Relaxed structures: P63/mmc VP(10-10) on I4/m Ti5Se4(110)

5 cells of VP(10-10) on 4 of Ti5Se4(110), with [1-21-3] along [001]; the film is strained by +0.4% and −2.5% in the plane and +0.8% along its normal. The learned potential PET-MAD placed the film on the substrate, for up to three pairs of terminations. DFT then relaxed up to 6 Å on each side of the interface, with the rest of the substrate held and the rest of the film rigid, and the same atoms of each slab alone.

The interface (50 P, 32 Se, 40 Ti and 50 V atoms), relaxed in r2SCAN+rVV10:
172
Lattice="-6.9694 0 0 0 -13.6585 0 0 0 40.32" pbc="T T F"
Se -3.486 -12.202 7.134
Se -0.001 -12.202 7.134
Se -5.228 -5.372 7.134
Se -1.743 -5.372 7.134
Ti -3.487 -7.237 7.438
Ti -0.002 -7.237 7.438
Ti -5.229 -0.408 7.438
Ti -1.744 -0.408 7.438
Se -5.228 -9.071 7.881
Se -1.743 -9.071 7.881
Se -3.485 -2.242 7.881
Se -0.001 -2.242 7.881
Ti -5.227 -11.413 8.906
Ti -1.742 -11.413 8.906
Ti -3.485 -4.584 8.906
Ti 0 -4.584 8.906
Ti -6.968 -13.646 9.41
Ti -3.484 -13.646 9.41
Ti -5.226 -6.817 9.41
Ti -1.741 -6.817 9.41
Ti -3.485 -9.019 9.815
Ti 0 -9.019 9.815
Ti -5.227 -2.189 9.815
Ti -1.743 -2.189 9.815
Se -3.486 -11.386 10.835
Se -0.001 -11.386 10.835
Se -5.228 -4.556 10.835
Se -1.744 -4.556 10.835
Ti -5.227 -13.212 11.569
Ti -1.742 -13.212 11.569
Se -5.227 -8.299 11.624
Se -1.742 -8.299 11.624
Ti -3.485 -6.383 11.569
Ti 0 -6.383 11.569
Se -3.485 -1.47 11.624
Se 0 -1.47 11.624
Se -1.747 -12.17 13.944
Se -6.958 -5.359 13.923
Se -3.462 -5.337 13.935
Se -5.226 -12.174 13.957
Ti -5.2 -7.253 13.977
Ti -1.729 -7.256 13.987
Ti -3.487 -0.429 13.993
Ti -0.007 -0.405 13.963
Se -6.947 -9.068 14.696
Se -3.463 -9.065 14.75
Se -5.271 -2.225 14.697
Se -1.72 -2.231 14.705
Ti -5.271 -4.615 15.723
Ti -0.047 -11.454 15.777
Ti -3.428 -11.45 15.765
Ti -1.644 -4.593 15.763
Ti -5.247 -13.643 16.219
Ti -1.758 -13.628 16.201
Ti -6.959 -6.813 16.183
Ti -3.428 -6.784 16.183
Ti -3.513 -2.183 16.538
Ti -1.65 -9.074 16.631
Ti -5.269 -9.025 16.643
Ti -0.006 -2.215 16.654
Se -3.485 -4.513 17.544
Se -5.211 -11.433 17.577
Se -6.89 -4.623 17.724
Se -1.754 -11.478 17.752
Se -3.421 -8.368 18.227
Se -1.875 -1.413 18.325
Se -5.156 -1.451 18.387
Se -6.935 -8.12 18.471
Ti -4.974 -6.345 18.56
Ti -1.889 -6.261 18.57
Ti -6.954 -13.254 18.682
Ti -3.594 -13.202 19.529
P -5.955 -12.01 20.508
P -3.318 -6.541 20.54
P -1.868 -3.954 20.487
P -4.579 -9.304 20.624
P -0.424 -1.094 20.649
V -1.091 -12.696 21.455
V -3.914 -11.304 21.519
V -5.3 -7.288 21.506
V -1.217 -5.898 21.525
V -2.526 -1.859 21.453
V -5.352 -0.43 21.464
V -6.611 -10.001 21.576
V -2.573 -8.571 21.601
V -3.908 -4.547 21.594
V -6.816 -3.183 21.561
P -3.217 -13.42 22.235
P -1.797 -10.642 22.333
P -0.444 -7.948 22.33
P -6.058 -5.227 22.336
P -4.652 -2.49 22.306
P -6.724 -13.396 23.252
P -5.307 -10.681 23.309
P -3.943 -7.939 23.307
P -2.554 -5.225 23.307
P -1.169 -2.476 23.271
V -4.614 -12.742 24.151
V -0.449 -11.359 24.19
V -3.211 -9.994 24.205
V -6.037 -8.627 24.198
V -1.837 -7.278 24.2
V -4.655 -5.89 24.199
V -0.444 -4.527 24.18
V -3.26 -3.165 24.178
V -6.019 -1.792 24.173
V -1.854 -0.428 24.155
P -2.536 -12.052 25.099
P -1.14 -9.316 25.125
P -6.729 -6.578 25.114
P -5.337 -3.838 25.118
P -3.934 -1.115 25.097
P -6.026 -12.046 25.99
P -4.632 -9.315 25.99
P -3.238 -6.583 25.99
P -1.844 -3.851 25.99
P -0.45 -1.12 25.99
V -1.147 -12.729 26.918
V -3.935 -11.363 26.918
V -6.723 -9.997 26.918
V -2.541 -8.632 26.918
V -5.329 -7.265 26.918
V -1.147 -5.9 26.918
V -3.935 -4.534 26.918
V -6.723 -3.168 26.918
V -2.541 -1.802 26.918
V -5.329 -0.437 26.918
P -3.238 -13.412 27.846
P -1.844 -10.68 27.846
P -0.45 -7.948 27.846
P -6.026 -5.217 27.846
P -4.632 -2.485 27.846
P -6.722 -13.413 28.713
P -5.328 -10.681 28.713
P -3.934 -7.949 28.713
P -2.541 -5.218 28.713
P -1.147 -2.486 28.713
V -4.653 -12.72 29.634
V -0.43 -11.374 29.637
V -3.259 -9.989 29.634
V -6.005 -8.643 29.637
V -1.865 -7.257 29.634
V -4.612 -5.911 29.637
V -0.471 -4.525 29.634
V -3.218 -3.179 29.637
V -6.047 -1.794 29.634
V -1.824 -0.448 29.637
P -2.539 -12.047 30.49
P -1.145 -9.315 30.49
P -6.721 -6.583 30.49
P -5.327 -3.852 30.49
P -3.933 -1.12 30.49
P -6.024 -12.047 31.546
P -4.63 -9.316 31.546
P -3.236 -6.584 31.546
P -1.842 -3.852 31.546
P -0.449 -1.121 31.546
V -3.841 -11.414 32.25
V -2.447 -8.682 32.25
V -1.053 -5.951 32.25
V -6.628 -3.219 32.25
V -5.234 -0.487 32.25
V -1.24 -12.683 32.251
V -6.815 -9.952 32.251
V -5.421 -7.22 32.251
V -4.027 -4.488 32.251
V -2.634 -1.757 32.251
P -3.236 -13.412 33.347
P -1.842 -10.68 33.347
P -0.448 -7.949 33.347
P -6.024 -5.217 33.347
P -4.63 -2.485 33.347

The strained slab of P63/mmc VP(10-10) alone (50 P and 50 V atoms), relaxed in r2SCAN+rVV10:
100
Lattice="-6.9694 0 0 0 -13.6585 0 0 0 25.92" pbc="T T F"
P -5.896 -12.174 6.549
P -4.503 -9.442 6.549
P -3.109 -6.71 6.549
P -1.715 -3.979 6.549
P -0.321 -1.247 6.549
V -0.952 -12.882 7.575
V -3.871 -11.466 7.575
V -6.528 -10.15 7.575
V -2.478 -8.734 7.575
V -5.134 -7.418 7.575
V -1.084 -6.003 7.575
V -3.74 -4.687 7.575
V -6.659 -3.271 7.575
V -2.346 -1.955 7.575
V -5.265 -0.539 7.575
P -3.109 -13.54 8.351
P -1.715 -10.808 8.352
P -0.321 -8.076 8.351
P -5.897 -5.345 8.352
P -4.503 -2.613 8.351
P -6.593 -13.539 9.328
P -5.2 -10.808 9.328
P -3.806 -8.076 9.328
P -2.412 -5.344 9.328
P -1.018 -2.613 9.328
V -4.488 -12.861 10.229
V -0.336 -11.486 10.229
V -3.094 -10.129 10.229
V -5.911 -8.754 10.229
V -1.7 -7.398 10.229
V -4.517 -6.023 10.229
V -0.306 -4.666 10.229
V -3.123 -3.291 10.229
V -5.882 -1.934 10.229
V -1.729 -0.559 10.229
P -2.412 -12.174 11.15
P -1.018 -9.442 11.15
P -6.593 -6.71 11.15
P -5.199 -3.978 11.15
P -3.806 -1.247 11.15
P -5.897 -12.174 12.033
P -4.503 -9.442 12.033
P -3.109 -6.71 12.033
P -1.715 -3.979 12.033
P -0.321 -1.247 12.033
V -1.018 -12.856 12.961
V -3.805 -11.491 12.96
V -6.593 -10.124 12.961
V -2.412 -8.759 12.96
V -5.199 -7.393 12.961
V -1.018 -6.027 12.96
V -3.806 -4.661 12.961
V -6.593 -3.296 12.96
V -2.412 -1.929 12.961
V -5.199 -0.564 12.96
P -3.109 -13.539 13.888
P -1.715 -10.807 13.888
P -0.321 -8.076 13.888
P -5.896 -5.344 13.888
P -4.503 -2.612 13.888
P -6.593 -13.54 14.756
P -5.199 -10.808 14.756
P -3.805 -8.076 14.756
P -2.411 -5.345 14.756
P -1.017 -2.613 14.756
V -4.523 -12.848 15.677
V -0.301 -11.502 15.68
V -3.13 -10.116 15.677
V -5.876 -8.77 15.68
V -1.736 -7.384 15.677
V -4.482 -6.038 15.68
V -0.342 -4.652 15.677
V -3.088 -3.307 15.68
V -5.917 -1.921 15.677
V -1.694 -0.575 15.68
P -2.41 -12.174 16.533
P -1.016 -9.442 16.533
P -6.592 -6.711 16.533
P -5.198 -3.979 16.533
P -3.804 -1.247 16.533
P -5.895 -12.175 17.589
P -4.501 -9.443 17.589
P -3.107 -6.711 17.589
P -1.713 -3.98 17.589
P -0.319 -1.248 17.589
V -1.11 -12.811 18.294
V -3.711 -11.541 18.293
V -6.686 -10.079 18.294
V -2.317 -8.81 18.293
V -5.292 -7.347 18.294
V -0.923 -6.078 18.293
V -3.898 -4.616 18.294
V -6.499 -3.346 18.293
V -2.504 -1.884 18.294
V -5.105 -0.615 18.293
P -3.107 -13.539 19.39
P -1.713 -10.807 19.39
P -0.319 -8.076 19.39
P -5.895 -5.344 19.39
P -4.501 -2.612 19.39
